Relaxed structures: I4/mmm Ba2ZrO4(001) on I4/mmm Sr2TiO4(001)

4 cells of Ba2ZrO4(001) on 5 of Sr2TiO4(001), with [100] along [2-10]; the film is strained by +3.8% and +3.8% in the plane and −2.1% along its normal. The learned potential PET-MAD placed the film on the substrate, for up to three pairs of terminations. DFT then relaxed up to 6 Å on each side of the interface, with the rest of the substrate held and the rest of the film rigid, and the same atoms of each slab alone.

The interface (24 Ba, 108 O, 30 Sr, 15 Ti and 12 Zr atoms), relaxed in r2SCAN+rVV10:
189
Lattice="3.8813 7.7626 0 -7.7626 3.8813 0 0 0 50.4" pbc="T T F"
O -3.888 3.88 7.101
O -0.007 3.88 7.101
O -3.888 7.762 7.101
O -0.007 7.762 7.101
O 3.874 7.762 7.101
Sr -1.936 1.946 7.267
Sr -5.817 5.828 7.267
Sr -1.936 5.828 7.267
Sr 1.946 5.828 7.267
Sr -1.936 9.709 7.267
Ti 0.002 0.004 9.041
Ti -3.879 3.885 9.041
Ti 0.002 3.885 9.041
Ti -3.879 7.767 9.041
Ti 0.002 7.767 9.041
O -3.884 1.941 9.053
O -0.003 1.942 9.053
O -5.825 3.882 9.054
O -1.944 3.882 9.054
O 1.937 3.883 9.054
O -3.884 5.823 9.053
O -0.003 5.823 9.053
O -1.944 7.764 9.054
O 1.937 7.764 9.054
O -3.884 9.704 9.053
Sr -1.939 1.944 10.899
Sr -5.82 5.825 10.899
Sr -1.939 5.825 10.899
Sr 1.942 5.825 10.899
Sr -1.939 9.706 10.899
O -3.886 3.882 11.054
O -0.005 3.882 11.054
O -3.886 7.764 11.054
O -0.005 7.763 11.054
O 3.876 7.763 11.054
O -1.941 1.941 13.367
O -5.822 5.822 13.367
O -1.941 5.822 13.367
O 1.941 5.822 13.367
O -1.941 9.703 13.367
Sr 0 0 13.526
Sr -3.881 3.881 13.526
Sr 0 3.881 13.526
Sr -3.881 7.763 13.526
Sr 0 7.763 13.526
O -3.881 1.941 15.357
Ti -1.941 1.941 15.357
O 0 1.941 15.357
O -5.822 3.881 15.357
O -1.941 3.881 15.357
O 1.941 3.881 15.357
Ti -5.822 5.822 15.357
O -3.881 5.822 15.357
Ti -1.941 5.822 15.357
O 0 5.822 15.357
Ti 1.941 5.822 15.357
O -1.941 7.763 15.357
O 1.941 7.763 15.357
O -3.881 9.703 15.357
Ti -1.941 9.703 15.357
Sr 0 0 17.187
Sr -3.881 3.881 17.187
Sr 0 3.881 17.187
Sr -3.881 7.763 17.187
Sr 0 7.763 17.187
O -1.941 1.941 17.346
O -5.822 5.822 17.346
O -1.941 5.822 17.346
O 1.941 5.822 17.346
O -1.941 9.703 17.346
O 0.02 3.891 19.619
O -0.019 7.742 19.646
O -7.723 3.862 19.653
O -3.918 3.895 19.652
O -3.886 7.74 19.706
Sr -1.928 1.938 19.782
Sr -5.817 5.846 19.825
Sr -1.965 5.823 19.813
Sr 1.946 5.824 19.82
Sr -1.928 9.683 19.817
O -1.968 3.881 21.536
O 0.03 1.953 21.593
O -5.797 3.835 21.64
Ti -7.682 3.887 21.629
Ti -3.908 3.858 21.643
Ti -0.024 3.951 21.631
O 0.001 5.829 21.578
Ti -0.011 7.718 21.641
O 1.972 7.743 21.635
O 0.009 9.655 21.592
O 1.928 3.92 21.694
O -1.952 7.725 21.709
Ti -3.895 7.788 21.692
O -3.858 9.707 21.687
O -3.937 5.805 21.764
Sr -1.867 1.895 23.205
O -0.205 3.918 23.535
Sr -2.192 5.665 23.546
O -3.756 3.628 23.626
O -7.656 4.005 23.611
Sr -6.003 6.126 23.563
Sr 2.079 6.058 23.56
O 0.062 7.689 23.631
Sr -1.768 9.559 23.556
O -3.938 7.824 23.69
O 1.138 2.854 26.094
Ba -6.615 4.072 26.147
O -2.931 5.459 26.104
O 2.441 6.784 26.076
O -1.443 9.294 26.085
Ba -2.727 2.723 26.162
Ba -0.338 6.491 26.233
Ba -4.221 8.039 26.302
Zr 0.595 3.248 28.036
O -1.277 4.159 27.972
O -0.396 1.253 28.053
O -4.241 3.398 28.068
Zr 2.45 7.171 28.117
O 0.569 8.192 28.064
O 1.477 5.176 28.153
Zr -3.263 5.314 28.167
O -2.248 7.26 28.249
Zr -1.395 9.182 28.189
O -3.32 10.099 28.199
O -5.074 6.239 28.345
Ba -2.289 2.374 30.011
Ba -6.224 4.299 30.014
Ba -0.362 6.123 30.032
Ba -4.345 8.226 30.039
O 0.574 3.148 30.16
O -2.952 5.117 30.201
O 2.438 7.055 30.19
O -1.253 9.348 30.219
O -2.301 2.319 32.592
O -6.182 4.259 32.592
O -0.36 6.2 32.592
O -4.242 8.141 32.592
Ba 0.608 3.292 32.763
Ba -3.273 5.233 32.763
Ba 2.549 7.173 32.763
Ba -1.332 9.114 32.763
O -0.362 1.35 34.677
Zr -2.302 2.321 34.678
O -4.243 3.291 34.677
Zr -6.183 4.262 34.678
O -1.33 4.261 34.677
O 1.579 5.231 34.677
O -5.212 6.202 34.677
Zr -0.361 6.202 34.678
O -2.302 7.172 34.677
Zr -4.242 8.143 34.678
O 0.61 8.142 34.677
O -3.271 10.083 34.677
Ba 0.609 3.292 36.592
Ba -3.272 5.233 36.592
Ba 2.55 7.174 36.592
Ba -1.331 9.114 36.592
O -2.301 2.321 36.764
O -6.183 4.262 36.764
O -0.361 6.203 36.764
O -4.242 8.143 36.764
O 0.601 3.291 39.141
O -3.281 5.232 39.141
O 2.541 7.173 39.141
O -1.34 9.113 39.141
Ba -2.303 2.325 39.319
Ba -6.184 4.266 39.319
Ba -0.362 6.207 39.319
Ba -4.243 8.148 39.319
O -0.364 1.351 41.265
O -4.245 3.292 41.265
Zr 0.611 3.298 41.27
O -1.336 4.263 41.264
Zr -3.271 5.238 41.27
O 1.577 5.232 41.265
O -5.218 6.204 41.264
O -2.305 7.173 41.265
Zr 2.551 7.179 41.27
O 0.604 8.145 41.264
Zr -1.33 9.12 41.27
O -3.277 10.085 41.264
Ba -2.293 2.333 43.127
Ba -6.175 4.274 43.127
Ba -0.353 6.215 43.127
Ba -4.234 8.155 43.127
O 0.591 3.281 43.295
O -3.29 5.222 43.295
O 2.532 7.163 43.295
O -1.349 9.104 43.295

The strained slab of I4/mmm Ba2ZrO4(001) alone (24 Ba, 48 O and 12 Zr atoms), relaxed in r2SCAN+rVV10:
84
Lattice="3.8813 7.7626 0 -7.7626 3.8813 0 0 0 30.24" pbc="T T F"
O 0.254 3.465 6.524
O -2.936 5.06 6.524
O 2.892 6.997 6.524
O -1.68 9.283 6.524
Ba -2.222 2.496 6.651
Ba -6.273 4.087 6.652
Ba -0.454 6.03 6.652
Ba -4.159 8.315 6.651
O -5.22 6.202 8.317
O 0.605 8.141 8.318
O -0.367 1.349 8.52
O -4.248 3.29 8.52
Zr 0.617 3.284 8.527
Zr -3.289 5.238 8.529
O 1.573 5.231 8.519
O -2.307 7.172 8.522
Zr 2.532 7.178 8.526
Zr -1.324 9.106 8.529
O -1.339 4.262 8.756
O -3.276 10.082 8.755
Ba -2.337 2.256 10.457
Ba -6.156 4.324 10.458
Ba -0.332 6.264 10.457
Ba -4.28 8.08 10.457
O 0.795 3.195 10.617
O -3.477 5.328 10.618
O 2.352 7.266 10.617
O -1.14 9.015 10.618
O -2.303 2.318 13.017
O -6.184 4.258 13.017
O -0.363 6.199 13.017
O -4.244 8.14 13.017
Ba 0.606 3.291 13.188
Ba -3.275 5.232 13.188
Ba 2.547 7.172 13.188
Ba -1.334 9.113 13.188
O -0.364 1.349 15.102
Zr -2.304 2.32 15.103
O -4.245 3.29 15.102
Zr -6.185 4.261 15.103
O -1.333 4.26 15.102
O 1.577 5.231 15.102
O -5.214 6.201 15.102
Zr -0.363 6.202 15.103
O -2.304 7.171 15.102
Zr -4.245 8.142 15.103
O 0.608 8.141 15.102
O -3.273 10.082 15.102
Ba 0.607 3.291 17.017
Ba -3.274 5.232 17.017
Ba 2.548 7.173 17.017
Ba -1.334 9.113 17.017
O -2.304 2.32 17.189
O -6.185 4.261 17.189
O -0.363 6.202 17.189
O -4.244 8.142 17.189
O 0.598 3.29 19.566
O -3.283 5.231 19.566
O 2.539 7.171 19.566
O -1.342 9.112 19.566
Ba -2.305 2.325 19.744
Ba -6.186 4.265 19.744
Ba -0.364 6.206 19.744
Ba -4.245 8.146 19.744
O -0.366 1.35 21.69
O -4.247 3.291 21.69
Zr 0.608 3.297 21.695
O -1.339 4.263 21.689
Zr -3.273 5.237 21.695
O 1.574 5.231 21.69
O -5.22 6.203 21.689
O -2.307 7.172 21.69
Zr 2.549 7.178 21.695
O 0.602 8.144 21.689
Zr -1.332 9.118 21.695
O -3.279 10.084 21.689
Ba -2.295 2.332 23.552
Ba -6.177 4.273 23.552
Ba -0.355 6.214 23.552
Ba -4.236 8.154 23.552
O 0.589 3.28 23.72
O -3.292 5.221 23.72
O 2.53 7.162 23.72
O -1.352 9.102 23.72
